Relaxed structures: Ag2CdO4

In Ag2CdO4, a fraction x of the Ag atoms was replaced by Au. Every composition used one cell of 14 atoms with 4 of these sites, and the atoms and the lattice relaxed.

Ag2CdO4 (I41/a), relaxed in HSE06 (VASP):
{"group": "I4_1/a", "origin": 2, "cell": {"a": 5.904, "c": 9.981}, "sites": [["Ag", "8d", 0, 0, 0.5], ["Cd", "4a", 0, 0.25, 0.125], ["O", "16f", 0.1536, 0.0449, 0.3252]]}

Ag2CdO4 (I41/a), relaxed in PBEsol (VASP):
{"group": "I4_1/a", "origin": 2, "cell": {"a": 5.861, "c": 9.987}, "sites": [["Ag", "8d", 0, 0, 0.5], ["Cd", "4a", 0, 0.25, 0.125], ["O", "16f", 0.155, 0.0503, 0.3246]]}

Ag3AuCd2O8 (P-1), relaxed in PBEsol (VASP):
{"group": "P-1", "cell": {"a": 5.872, "b": 5.882, "c": 6.48, "alpha": 116.55, "beta": 116.44, "gamma": 90.71}, "sites": [["Ag", "1a", 0, 0, 0], ["Ag", "1c", 0, 0.5, 0], ["Ag", "1g", 0, 0.5, 0.5], ["Au", "1h", 0.5, 0.5, 0.5], ["Cd", "2i", 0.3729, 0.1227, 0.7498], ["O", "2i", 0.0136, 0.7258, 0.3477], ["O", "2i", 0.2243, 0.8301, 0.8509], ["O", "2i", 0.3328, 0.1247, 0.3493], ["O", "2i", 0.3751, 0.4828, 0.152]]}

AgAuCdO4 (P-1), relaxed in PBEsol (VASP):
{"group": "P-1", "cell": {"a": 5.891, "b": 5.893, "c": 6.507, "alpha": 116.7, "beta": 116.79, "gamma": 90.04}, "sites": [["Ag", "1c", 0, 0.5, 0], ["Ag", "1g", 0, 0.5, 0.5], ["Au", "1a", 0, 0, 0], ["Au", "1h", 0.5, 0.5, 0.5], ["Cd", "2i", 0.3711, 0.1244, 0.7498], ["O", "2i", 0.0135, 0.7244, 0.3476], ["O", "2i", 0.2236, 0.8324, 0.8497], ["O", "2i", 0.3327, 0.1247, 0.3468], ["O", "2i", 0.3782, 0.4898, 0.1556]]}

AgAuCdO4 (P-1), relaxed in r2SCAN (VASP):
{"group": "P-1", "cell": {"a": 5.917, "b": 5.919, "c": 6.535, "alpha": 116.71, "beta": 116.75, "gamma": 90.02}, "sites": [["Ag", "1c", 0, 0.5, 0], ["Ag", "1g", 0, 0.5, 0.5], ["Au", "1a", 0, 0, 0], ["Au", "1h", 0.5, 0.5, 0.5], ["Cd", "2i", 0.3715, 0.1245, 0.7504], ["O", "2i", 0.0144, 0.7245, 0.348], ["O", "2i", 0.2237, 0.8312, 0.8503], ["O", "2i", 0.3316, 0.1254, 0.3472], ["O", "2i", 0.3778, 0.4886, 0.1552]]}

AgAu3Cd2O8 (P-1), relaxed in PBEsol (VASP):
{"group": "P-1", "cell": {"a": 5.904, "b": 5.917, "c": 6.519, "alpha": 116.78, "beta": 116.53, "gamma": 90.46}, "sites": [["Ag", "1g", 0, 0.5, 0.5], ["Au", "1a", 0, 0, 0], ["Au", "1c", 0, 0.5, 0], ["Au", "1h", 0.5, 0.5, 0.5], ["Cd", "2i", 0.3738, 0.1274, 0.7505], ["O", "2i", 0.0101, 0.1231, 0.3445], ["O", "2i", 0.2238, 0.5111, 0.847], ["O", "2i", 0.3325, 0.721, 0.3472], ["O", "2i", 0.3779, 0.1644, 0.1563]]}

AgAu3Cd2O8 (P-1), relaxed in r2SCAN (VASP):
{"group": "P-1", "cell": {"a": 5.926, "b": 5.947, "c": 6.544, "alpha": 116.79, "beta": 116.48, "gamma": 90.47}, "sites": [["Ag", "1g", 0, 0.5, 0.5], ["Au", "1a", 0, 0, 0], ["Au", "1c", 0, 0.5, 0], ["Au", "1h", 0.5, 0.5, 0.5], ["Cd", "2i", 0.3741, 0.1274, 0.7508], ["O", "2i", 0.0111, 0.1236, 0.345], ["O", "2i", 0.2242, 0.5126, 0.8476], ["O", "2i", 0.3315, 0.7209, 0.3478], ["O", "2i", 0.3775, 0.1654, 0.1557]]}

Au2CdO4 (I41/a), relaxed in PBEsol (VASP):
{"group": "I4_1/a", "origin": 2, "cell": {"a": 5.928, "c": 10.061}, "sites": [["Au", "8d", 0, 0, 0.5], ["Cd", "4a", 0, 0.25, 0.125], ["O", "16f", 0.1636, 0.0486, 0.3279]]}

Au2CdO4 (I41/a), relaxed in r2SCAN (VASP):
{"group": "I4_1/a", "origin": 2, "cell": {"a": 5.955, "c": 10.105}, "sites": [["Au", "8d", 0, 0, 0.5], ["Cd", "4a", 0, 0.25, 0.125], ["O", "16f", 0.1627, 0.0484, 0.3277]]}
